Relaxed crystal structures

Pt3Si2 (Cmcm), relaxed in r2SCAN:
{"group": "Cmcm", "cell": {"a": 3.261, "b": 12.139, "c": 7.57}, "sites": [["Pt", "4c", 0, 0.4596, 0.25], ["Pt", "8f", 0, 0.3404, 0.5579], ["Si", "4a", 0, 0, 0], ["Si", "4c", 0, 0.2575, 0.25]]}

Pt3Si4 (C2/m), relaxed in r2SCAN:
{"group": "C2/m", "cell": {"a": 6.71, "b": 3.838, "c": 8.921, "beta": 103.11}, "sites": [["Pt", "2a", 0, 0, 0], ["Pt", "4i", 0.1215, 0, 0.3087], ["Si", "4i", 0.1839, 0, 0.5875], ["Si", "4i", 0.3812, 0, 0.1399]]}
